Relaxed structures from a DFT study of a Si dangling bond (backed by three Si, a centre of the Pb family) near the interface of SiO2 on Si(001) (model 2)

They can include metastable forms and reference structures, such as a clean host or a free molecule. Learned potentials proposed many of the starting structures, and made any amorphous part.

A periodic cell (H5O84Si167, charge +1), relaxed in HSE06:
256
Lattice="12.1738 0 0 0 12.1738 0 0.0833 -0.0539 29.9199" pbc="T T T"
H 12.101 8.156 0.075
Si 9.049 6.937 0.234
Si 7.03 10.74 0.541
Si 4.109 5.25 0.688
O 7.836 7.917 0.696
Si 0.933 0.398 0.837
O 8.6 5.564 0.959
Si 10.055 3.003 1.113
O 3.893 6.797 1.097
Si 11.145 7.742 1.115
H 3.526 1.221 1.171
Si 4.914 1.749 1.245
Si 0.015 4.095 1.236
O 2.044 11.423 1.177
Si 10.911 11.631 1.282
O 2.983 9.093 1.916
Si 7.309 8.842 1.957
Si 6.154 0.04 2.223
Si 1.128 2.332 2.306
Si 8.735 4.582 2.259
Si 4.741 3.752 2.384
Si 3.543 7.648 2.44
Si 9.923 1.14 2.499
Si 12.045 6.061 2.486
Si 10.991 9.644 2.486
Si 2.513 10.557 2.478
Si 5.589 8.003 3.53
Si 7.93 0.65 3.649
Si 6.737 4.263 3.553
Si 9.027 9.183 3.636
Si 4.36 11.488 3.627
Si 2.956 2.997 3.685
Si 1.792 6.668 3.718
Si 10.271 5.451 3.843
Si 0.633 10.212 3.846
Si 11.648 1.807 3.885
Si 6.13 6.12 4.908
Si 3.678 1.157 4.979
Si 7.306 2.467 5.001
Si 4.938 9.71 5.035
Si 8.489 10.985 5.032
Si 2.39 4.827 5.058
Si 9.634 7.345 5.058
Si 0.045 12.1 5.138
Si 10.971 3.646 5.171
Si 1.22 8.419 5.182
Si 4.291 5.468 6.313
Si 1.895 0.554 6.419
Si 5.485 1.82 6.356
Si 9.109 3.023 6.434
Si 7.854 6.694 6.416
Si 11.498 7.877 6.441
Si 3.101 9.084 6.414
Si 6.703 10.349 6.421
Si 10.332 11.531 6.412
Si 0.617 4.261 6.492
Si 6.094 0.005 7.745
Si 4.883 3.648 7.72
Si 3.677 7.257 7.749
Si 9.735 1.184 7.768
Si 1.251 2.388 7.771
Si 8.499 4.861 7.771
Si 12.14 6.077 7.822
Si 7.275 8.517 7.781
Si 10.935 9.719 7.784
Si 2.48 10.912 7.776
Si 7.917 0.576 9.118
Si 11.585 1.767 9.115
Si 3.067 3.027 9.114
Si 6.688 4.235 9.132
Si 1.831 6.7 9.122
Si 5.457 7.896 9.14
Si 9.108 9.11 9.128
Si 0.619 10.322 9.113
Si 4.29 11.562 9.12
Si 10.317 5.448 9.157
Si 3.668 1.195 10.488
Si 7.287 2.378 10.477
Si 10.943 3.582 10.461
Si 2.439 4.858 10.457
Si 6.093 6.076 10.485
Si 9.723 7.304 10.487
Si 1.222 8.523 10.498
Si 4.869 9.746 10.483
Si 8.526 10.938 10.49
Si 12.192 12.124 10.505
Si 9.124 2.947 11.817
Si 0.597 4.238 11.784
Si 4.26 5.459 11.828
Si 7.907 6.72 11.846
Si 11.544 7.925 11.843
Si 3.044 9.17 11.849
Si 6.694 10.354 11.831
Si 1.86 0.551 11.862
Si 5.475 1.778 11.873
Si 10.366 11.494 11.868
Si 1.242 2.418 13.129
Si 8.497 4.813 13.077
Si 12.119 6.057 13.12
Si 3.692 7.328 13.13
Si 9.703 1.112 13.219
Si 4.902 3.635 13.198
Si 7.35 8.593 13.205
Si 10.976 9.707 13.309
Si 2.433 10.929 13.325
Si 6.036 12.11 13.252
Si 10.262 5.424 14.447
Si 1.798 6.74 14.352
Si 11.599 1.806 14.453
Si 3.034 3.031 14.521
Si 6.746 4.261 14.524
Si 5.521 7.951 14.497
Si 7.86 0.501 14.598
Si 9.13 9.162 14.685
Si 0.613 10.314 14.733
Si 4.274 11.448 14.722
Si 2.554 5.005 15.68
Si 7.403 2.437 15.836
Si 10.957 3.607 15.771
Si 6.364 6.201 15.796
Si 9.397 7.113 15.845
Si 12.112 0.078 16.006
Si 3.719 1.223 15.954
Si 1.164 8.335 15.958
Si 4.874 9.548 16.113
Si 8.478 10.969 16.145
O 7.872 6.652 16.416
Si 0.594 4.541 16.898
Si 4.243 6.038 17.008
Si 1.711 1.147 17.114
Si 11.469 7.314 17.099
Si 10.076 0.269 17.242
Si 5.593 1.991 17.208
Si 9.342 2.601 17.181
Si 3.214 8.214 17.275
Si 6.754 9.951 17.546
O 12.094 5.877 17.576
O 5.297 3.327 18.071
O 6.056 0.845 18.24
Si 1.447 3.103 18.503
O 11.325 8.129 18.482
O 9.112 3.357 18.636
Si 4.28 4.423 18.687
O 2.995 8.496 18.877
O 2.888 3.639 19.013
Si 6.032 11.608 19.018
O 9.882 10.165 19.182
O 8.844 7.837 19.407
Si 7.296 8.388 19.353
Si 10.471 11.651 19.399
O 6.259 7.132 19.497
Si 10.244 8.645 19.541
O 4.527 11.393 19.585
O 0.459 2.972 19.757
O 12.047 11.692 19.818
O 4.878 4.951 20.084
Si 8.893 3.211 20.242
O 7.061 11.699 20.265
O 7.888 1.982 20.511
Si 2.942 8.323 20.491
O 9.639 0.083 20.645
H 7.091 9.214 20.563
O 2.306 0.014 20.689
Si 5.39 6.372 20.657
O 10.316 2.89 20.928
O 1.451 7.903 20.937
Si 3.641 11.283 20.93
Si 8.113 0.472 21.036
O 8.246 4.502 20.972
O 4.081 7.274 20.989
O 10.989 8.648 20.957
Si 0.747 12.109 21.133
Si 11.894 2.774 21.182
O 3.246 9.745 21.169
O 0.191 1.33 21.714
Si 12.209 7.91 21.725
O 11.724 6.379 21.823
O 6.323 5.999 21.929
O 4.501 11.755 22.196
O 0.125 3.864 22.275
Si 7.352 4.794 22.311
O 0.65 11.003 22.273
H 7.937 0.341 22.481
O 6.597 3.426 22.753
Si 12.014 5.288 22.965
O 0.13 8.657 23.163
O 8.266 5.228 23.576
Si 12.233 10.231 23.551
Si 4.605 0.012 23.748
O 4.991 1.57 23.73
O 1.157 5.773 23.733
O 10.724 10.763 23.791
O 10.819 5.29 24.027
Si 6.119 2.648 24.095
O 3.169 11.928 24.438
O 5.732 11.37 24.548
Si 9.426 4.795 24.63
O 7.335 1.867 24.837
O 9.545 3.184 24.753
O 0.987 10.517 24.846
O 8.219 10.632 24.774
O 3.236 5.23 25.033
O 5.615 6.346 24.964
O 6.339 8.868 24.956
Si 9.734 11.1 25.029
O 5.472 3.741 25.075
O 9.66 0.541 25.226
Si 1.653 5.403 25.211
Si 6.731 10.387 25.33
Si 8.835 1.918 25.456
Si 4.744 5.097 25.507
Si 2.396 10.993 25.495
O 0.979 3.979 25.634
Si 6.049 7.597 25.889
O 3.307 9.72 25.891
O 9.191 5.471 26.082
O 1.267 6.621 26.206
O 10.323 10.19 26.224
O 2.911 2.451 26.567
O 7.368 7.243 26.748
Si 1.383 2.912 26.791
O 0.449 1.566 26.853
O 4.845 7.908 26.917
O 2.14 11.766 26.884
O 8.771 2.214 27.039
O 6.644 10.566 26.955
O 4.739 5.151 27.122
H 3.623 2.632 27.186
Si 8.269 6.023 27.294
Si 3.727 8.997 27.285
O 12.02 8.509 27.508
Si 1.088 7.434 27.596
Si 11.13 9.879 27.578
Si 0.901 0.233 27.689
O 7.301 4.807 27.774
O 2.424 8.294 27.928
O 12.007 11.211 27.863
O 5.424 2.912 28.104
O 1.168 3.698 28.169
Si 5.768 4.502 28.165
O 5.485 0.289 28.288
O 4.423 10.041 28.322
Si 5.827 10.867 28.35
O 9.291 0.155 28.529
O 9.135 6.581 28.548
Si 8.87 1.716 28.556
O 0.916 6.285 28.742
O 10.006 9.791 28.764
Si 5.853 1.665 29.059
O 1.273 0.725 29.189
O 7.446 1.801 29.305
Si 1.306 4.799 29.318
O 9.855 2.65 29.428
O 5.479 5.119 29.619
Si 9.398 11.088 29.6
O 2.864 4.743 29.804

A periodic cell (H5O84Si167, net moment 1 μB), relaxed in HSE06:
256
Lattice="12.1738 0 0 0 12.1738 0 0.0833 -0.0539 29.9199" pbc="T T T"
H 12.097 8.158 0.072
Si 9.048 6.94 0.234
Si 7.03 10.743 0.547
Si 4.106 5.251 0.689
O 7.835 7.922 0.693
Si 0.933 0.403 0.837
O 8.597 5.568 0.957
Si 10.053 3.007 1.113
O 3.888 6.799 1.093
Si 11.144 7.746 1.114
H 3.527 1.226 1.169
Si 4.915 1.753 1.248
Si 0.012 4.098 1.239
O 2.045 11.427 1.174
Si 10.912 11.636 1.284
O 2.986 9.098 1.91
Si 7.31 8.844 1.959
Si 6.153 0.045 2.227
Si 1.129 2.336 2.307
Si 8.734 4.587 2.259
Si 4.741 3.756 2.385
Si 3.543 7.652 2.439
Si 9.923 1.145 2.499
Si 12.045 6.066 2.486
Si 10.992 9.648 2.486
Si 2.514 10.561 2.476
Si 5.588 8.006 3.529
Si 7.931 0.657 3.65
Si 6.737 4.269 3.554
Si 9.028 9.188 3.636
Si 4.358 11.493 3.628
Si 2.956 3.002 3.686
Si 1.792 6.675 3.717
Si 10.27 5.456 3.843
Si 0.635 10.217 3.844
Si 11.648 1.812 3.886
Si 6.13 6.125 4.909
Si 3.679 1.162 4.981
Si 7.308 2.473 5.003
Si 4.939 9.715 5.034
Si 8.491 10.992 5.031
Si 2.39 4.834 5.057
Si 9.635 7.35 5.058
Si 0.047 12.104 5.137
Si 10.972 3.652 5.17
Si 1.221 8.425 5.182
Si 4.29 5.476 6.313
Si 1.895 0.56 6.421
Si 5.486 1.826 6.357
Si 9.112 3.029 6.434
Si 7.855 6.701 6.416
Si 11.498 7.884 6.442
Si 3.102 9.09 6.413
Si 6.706 10.358 6.417
Si 10.336 11.536 6.411
Si 0.618 4.268 6.493
Si 6.095 0.01 7.745
Si 4.882 3.657 7.719
Si 3.679 7.266 7.75
Si 9.74 1.189 7.766
Si 1.252 2.394 7.773
Si 8.502 4.869 7.77
Si 12.142 6.086 7.822
Si 7.279 8.528 7.775
Si 10.937 9.726 7.787
Si 2.482 10.918 7.778
Si 7.921 0.58 9.112
Si 11.587 1.773 9.117
Si 3.069 3.034 9.115
Si 6.688 4.245 9.125
Si 1.833 6.71 9.123
Si 5.463 7.912 9.134
Si 9.108 9.116 9.128
Si 0.621 10.329 9.116
Si 4.29 11.569 9.121
Si 10.32 5.456 9.158
Si 3.668 1.201 10.491
Si 7.288 2.385 10.463
Si 10.947 3.592 10.461
Si 2.442 4.869 10.455
Si 6.101 6.094 10.473
Si 9.728 7.313 10.49
Si 1.226 8.531 10.505
Si 4.868 9.754 10.486
Si 8.526 10.943 10.49
Si 12.196 12.13 10.508
Si 9.119 2.953 11.805
Si 0.604 4.241 11.786
Si 4.275 5.477 11.809
Si 7.912 6.725 11.846
Si 6.692 10.368 11.834
Si 1.86 0.562 11.87
Si 5.485 1.787 11.862
Si 11.547 7.935 11.851
Si 3.044 9.183 11.861
Si 10.365 11.499 11.865
Si 1.249 2.432 13.138
Si 8.504 4.816 13.077
Si 12.124 6.062 13.121
Si 3.691 7.331 13.128
Si 9.71 1.129 13.201
Si 4.905 3.653 13.166
Si 7.35 8.6 13.203
Si 10.985 9.721 13.315
Si 2.432 10.942 13.34
Si 6.029 12.122 13.258
Si 11.598 1.786 14.444
Si 10.273 5.412 14.45
Si 1.805 6.73 14.36
Si 3.084 3.025 14.493
Si 6.746 4.258 14.51
Si 5.52 7.956 14.494
Si 7.87 0.509 14.583
Si 9.133 9.164 14.681
Si 4.265 11.49 14.745
Si 0.607 10.345 14.757
Si 2.548 4.974 15.67
Si 7.398 2.433 15.833
Si 10.972 3.589 15.77
Si 6.362 6.199 15.786
Si 9.401 7.11 15.835
Si 1.166 8.343 15.948
Si 12.153 0.136 16.017
Si 3.663 1.267 15.964
Si 4.864 9.559 16.103
Si 8.486 10.977 16.137
O 7.873 6.652 16.404
Si 0.608 4.496 16.925
Si 4.234 6.029 16.992
Si 11.481 7.3 17.087
Si 10.097 0.265 17.226
Si 5.566 1.982 17.181
Si 9.345 2.591 17.169
Si 1.762 1 17.307
Si 3.214 8.208 17.265
Si 6.751 9.957 17.529
O 12.108 5.866 17.552
O 5.316 3.333 18.049
O 6.03 0.847 18.236
Si 1.46 3.046 18.501
O 11.329 8.101 18.482
O 9.114 3.349 18.629
Si 4.281 4.409 18.669
O 2.996 8.487 18.873
O 2.901 3.625 19.007
Si 6.023 11.609 19.004
O 9.895 10.156 19.169
Si 7.294 8.397 19.336
O 8.841 7.837 19.398
Si 10.477 11.648 19.385
O 6.259 7.139 19.492
Si 10.246 8.635 19.526
O 4.531 11.371 19.596
O 0.488 2.992 19.791
O 12.046 11.675 19.835
O 4.891 4.944 20.065
Si 8.901 3.202 20.232
O 7.055 11.7 20.252
O 7.891 1.98 20.514
Si 2.942 8.31 20.482
H 7.094 9.22 20.549
O 9.637 0.07 20.634
Si 5.39 6.365 20.638
O 2.315 0.006 20.735
O 10.32 2.884 20.925
O 1.449 7.891 20.935
Si 3.644 11.264 20.937
Si 8.114 0.465 21.02
O 8.253 4.494 20.97
O 4.079 7.259 20.985
O 10.984 8.633 20.951
Si 0.747 12.104 21.139
Si 11.9 2.768 21.185
O 3.244 9.727 21.176
O 0.185 1.32 21.727
Si 12.205 7.899 21.713
O 11.723 6.366 21.822
O 6.322 5.993 21.918
O 4.515 11.723 22.208
O 0.103 3.843 22.311
Si 7.351 4.788 22.296
O 0.644 10.997 22.284
H 7.938 0.328 22.466
O 6.592 3.423 22.748
Si 12.005 5.28 22.968
O 0.122 8.642 23.157
Si 12.228 10.215 23.548
O 8.257 5.221 23.572
Si 4.603 0.002 23.749
O 4.988 1.561 23.729
O 1.149 5.77 23.737
O 10.718 10.746 23.799
O 10.812 5.304 24.038
Si 6.114 2.644 24.085
O 3.163 11.922 24.438
Si 9.418 4.796 24.625
O 5.725 11.373 24.574
O 7.331 1.869 24.837
O 9.545 3.185 24.754
O 0.981 10.497 24.849
O 8.213 10.629 24.783
O 3.23 5.231 25.038
O 5.61 6.345 24.967
O 6.332 8.868 24.966
Si 9.73 11.097 25.03
O 5.463 3.736 25.067
O 9.655 0.539 25.223
Si 1.646 5.403 25.212
Si 6.727 10.386 25.341
Si 8.832 1.918 25.451
Si 4.739 5.093 25.504
Si 2.389 10.986 25.491
O 0.976 3.98 25.641
Si 6.04 7.594 25.894
O 3.306 9.717 25.895
O 9.178 5.47 26.08
O 1.264 6.622 26.21
O 10.314 10.194 26.234
O 2.905 2.446 26.58
Si 1.377 2.912 26.797
O 7.358 7.24 26.756
O 0.444 1.565 26.856
O 4.837 7.903 26.924
O 2.132 11.761 26.88
O 8.772 2.212 27.036
O 6.647 10.559 26.968
O 4.737 5.145 27.119
H 3.62 2.639 27.191
Si 8.263 6.02 27.296
Si 3.723 8.997 27.29
O 12.014 8.509 27.51
Si 1.083 7.434 27.598
Si 11.125 9.88 27.583
Si 0.898 0.231 27.689
O 7.298 4.803 27.779
O 2.418 8.297 27.932
O 12.004 11.211 27.869
O 5.418 2.909 28.105
O 1.158 3.698 28.175
Si 5.764 4.499 28.165
O 5.482 0.286 28.292
O 4.421 10.039 28.327
Si 5.826 10.865 28.36
O 9.29 0.156 28.531
O 9.132 6.581 28.547
Si 8.869 1.717 28.554
O 0.913 6.285 28.744
O 10.003 9.792 28.77
Si 5.85 1.664 29.061
O 1.275 0.725 29.187
O 7.444 1.803 29.301
Si 1.302 4.8 29.322
O 9.852 2.654 29.426
O 5.474 5.12 29.617
Si 9.396 11.092 29.605
O 2.861 4.744 29.802

A periodic cell (H5O84Si167, charge -1), relaxed in HSE06:
256
Lattice="12.1738 0 0 0 12.1738 0 0.0833 -0.0539 29.9199" pbc="T T T"
H 12.09 8.161 0.064
Si 9.044 6.941 0.226
Si 7.029 10.744 0.557
Si 4.107 5.253 0.684
O 7.833 7.922 0.69
Si 0.931 0.405 0.84
O 8.596 5.566 0.948
Si 10.049 3.008 1.112
O 3.894 6.802 1.087
Si 11.14 7.748 1.109
H 3.523 1.228 1.168
Si 4.911 1.754 1.247
Si 0.009 4.098 1.238
O 2.044 11.428 1.17
Si 10.91 11.639 1.288
O 2.987 9.101 1.902
Si 7.311 8.842 1.962
Si 6.151 0.049 2.231
Si 1.128 2.339 2.308
Si 8.733 4.591 2.257
Si 4.741 3.759 2.382
Si 3.544 7.655 2.434
Si 9.921 1.149 2.5
Si 12.044 6.069 2.481
Si 10.991 9.648 2.485
Si 2.514 10.562 2.474
Si 5.587 8.009 3.528
Si 6.738 4.273 3.552
Si 9.028 9.19 3.636
Si 4.355 11.496 3.629
Si 7.93 0.663 3.652
Si 2.956 3.007 3.686
Si 1.792 6.679 3.712
Si 10.27 5.461 3.84
Si 0.635 10.22 3.842
Si 11.647 1.817 3.887
Si 6.13 6.129 4.908
Si 3.679 1.167 4.982
Si 7.308 2.48 5.004
Si 4.94 9.72 5.034
Si 8.493 10.997 5.03
Si 2.389 4.841 5.056
Si 9.636 7.354 5.058
Si 0.049 12.108 5.136
Si 10.972 3.658 5.171
Si 1.222 8.43 5.181
Si 4.288 5.483 6.313
Si 1.895 0.566 6.422
Si 5.485 1.833 6.358
Si 9.112 3.036 6.436
Si 7.855 6.706 6.415
Si 11.499 7.891 6.442
Si 3.103 9.096 6.413
Si 6.707 10.366 6.415
Si 10.338 11.541 6.411
Si 0.618 4.275 6.494
Si 6.096 0.017 7.745
Si 4.88 3.664 7.719
Si 9.742 1.195 7.766
Si 1.253 2.402 7.774
Si 8.502 4.877 7.772
Si 12.143 6.094 7.824
Si 3.681 7.274 7.751
Si 7.281 8.536 7.773
Si 10.938 9.732 7.789
Si 2.484 10.924 7.779
Si 7.924 0.587 9.111
Si 11.588 1.781 9.12
Si 3.069 3.041 9.119
Si 6.686 4.255 9.124
Si 1.834 6.72 9.125
Si 5.466 7.925 9.132
Si 9.107 9.124 9.129
Si 0.623 10.337 9.118
Si 4.292 11.578 9.124
Si 10.321 5.466 9.16
Si 3.668 1.208 10.495
Si 7.288 2.394 10.457
Si 10.949 3.603 10.463
Si 2.444 4.879 10.456
Si 6.103 6.109 10.47
Si 9.731 7.324 10.494
Si 1.229 8.542 10.509
Si 4.869 9.762 10.49
Si 8.526 10.95 10.491
Si 12.2 12.138 10.512
Si 9.117 2.961 11.8
Si 0.607 4.251 11.787
Si 4.28 5.492 11.806
Si 7.912 6.734 11.849
Si 6.691 10.381 11.84
Si 1.861 0.573 11.879
Si 5.492 1.795 11.86
Si 11.549 7.95 11.856
Si 3.045 9.199 11.869
Si 10.366 11.506 11.863
Si 1.251 2.448 13.142
Si 8.504 4.822 13.079
Si 12.126 6.074 13.12
Si 3.688 7.341 13.131
Si 9.718 1.141 13.191
Si 4.906 3.663 13.153
Si 7.352 8.61 13.206
Si 10.997 9.739 13.325
Si 6.024 12.133 13.268
Si 2.434 10.953 13.355
Si 11.601 1.777 14.442
Si 10.278 5.412 14.448
Si 1.803 6.742 14.369
Si 3.102 3.024 14.486
Si 6.745 4.257 14.509
Si 5.518 7.97 14.496
Si 7.881 0.515 14.574
Si 9.14 9.173 14.682
Si 0.602 10.389 14.782
Si 4.254 11.54 14.768
Si 2.54 4.968 15.656
Si 7.392 2.424 15.836
Si 10.984 3.588 15.759
Si 6.357 6.203 15.781
Si 9.406 7.112 15.83
Si 1.16 8.364 15.95
Si 3.576 1.291 16.006
Si 0.076 0.21 16.053
Si 4.853 9.582 16.097
Si 8.511 10.992 16.139
O 7.873 6.657 16.394
Si 0.625 4.455 16.935
Si 4.223 6.031 16.981
Si 11.491 7.281 17.09
Si 10.15 0.279 17.208
Si 5.529 1.978 17.159
Si 9.354 2.589 17.154
Si 3.212 8.216 17.258
Si 1.863 0.745 17.52
O 12.126 5.848 17.533
Si 6.751 9.973 17.514
O 5.343 3.354 18.014
O 5.982 0.858 18.243
Si 1.491 2.925 18.431
O 11.318 8.046 18.506
O 9.119 3.355 18.616
Si 4.272 4.392 18.641
O 2.997 8.48 18.873
O 2.91 3.585 18.963
Si 6.017 11.616 18.995
O 9.927 10.159 19.134
Si 7.273 8.412 19.331
O 8.823 7.865 19.421
Si 10.508 11.651 19.369
O 6.253 7.138 19.487
Si 10.243 8.639 19.524
O 4.554 11.336 19.634
O 0.511 2.96 19.747
O 12.062 11.652 19.869
O 4.879 4.933 20.044
Si 8.921 3.204 20.215
O 7.073 11.709 20.227
O 7.915 1.983 20.514
Si 2.937 8.3 20.477
H 7.046 9.229 20.544
O 9.654 0.059 20.622
Si 5.379 6.351 20.617
O 2.345 0.006 20.818
O 10.343 2.898 20.908
O 1.441 7.884 20.934
Si 8.134 0.461 20.999
O 8.264 4.49 20.965
O 4.069 7.243 20.982
O 10.976 8.654 20.955
Si 3.658 11.24 20.961
Si 11.931 2.77 21.139
O 3.235 9.707 21.192
Si 0.764 12.11 21.156
O 0.195 1.332 21.728
Si 12.196 7.908 21.706
O 11.701 6.379 21.821
O 6.311 5.973 21.902
O 4.547 11.666 22.239
O 0.131 3.857 22.265
Si 7.347 4.777 22.277
O 0.641 11.017 22.318
H 7.952 0.318 22.447
O 6.592 3.408 22.736
Si 12.002 5.274 22.94
O 0.121 8.643 23.158
O 8.242 5.21 23.567
Si 12.224 10.212 23.558
O 4.978 1.551 23.723
O 1.132 5.771 23.733
Si 4.602 -0.011 23.762
O 10.71 10.733 23.815
O 10.807 5.272 24.014
Si 6.105 2.636 24.07
O 3.156 11.915 24.445
Si 9.411 4.785 24.609
O 5.716 11.39 24.629
O 7.315 1.867 24.839
O 9.532 3.176 24.757
O 8.204 10.616 24.794
O 0.971 10.483 24.871
O 5.448 3.734 25.046
O 3.215 5.229 25.037
O 5.593 6.347 24.962
O 6.311 8.871 24.973
Si 9.719 11.089 25.037
O 9.638 0.531 25.23
Si 1.63 5.403 25.204
Si 6.72 10.382 25.361
Si 8.816 1.911 25.451
Si 4.728 5.088 25.491
Si 2.381 10.979 25.497
O 0.964 3.981 25.644
Si 6.028 7.59 25.893
O 3.303 9.714 25.905
O 9.178 5.469 26.066
O 1.254 6.622 26.207
O 10.299 10.192 26.248
O 2.898 2.44 26.571
O 7.352 7.233 26.744
Si 1.371 2.91 26.794
O 0.439 1.563 26.857
O 4.831 7.893 26.934
O 2.129 11.758 26.887
O 8.758 2.206 27.037
O 6.655 10.538 26.991
O 4.733 5.131 27.107
H 3.616 2.64 27.177
Si 8.261 6.015 27.282
Si 3.719 8.991 27.298
O 12.008 8.508 27.514
Si 1.076 7.431 27.597
Si 11.12 9.88 27.59
Si 0.895 0.23 27.692
O 7.296 4.797 27.766
O 2.412 8.291 27.937
O 12 11.21 27.873
O 5.42 2.901 28.099
O 1.164 3.692 28.175
Si 5.762 4.491 28.154
O 5.481 0.277 28.295
O 4.419 10.03 28.337
Si 5.826 10.855 28.374
O 9.289 0.155 28.534
O 9.124 6.579 28.537
Si 8.864 1.714 28.555
O 0.905 6.279 28.74
O 10.002 9.791 28.782
Si 5.847 1.658 29.062
O 1.27 0.728 29.188
O 7.44 1.797 29.306
Si 1.299 4.796 29.322
O 9.846 2.655 29.423
O 5.47 5.118 29.604
Si 9.394 11.093 29.612
O 2.859 4.749 29.799
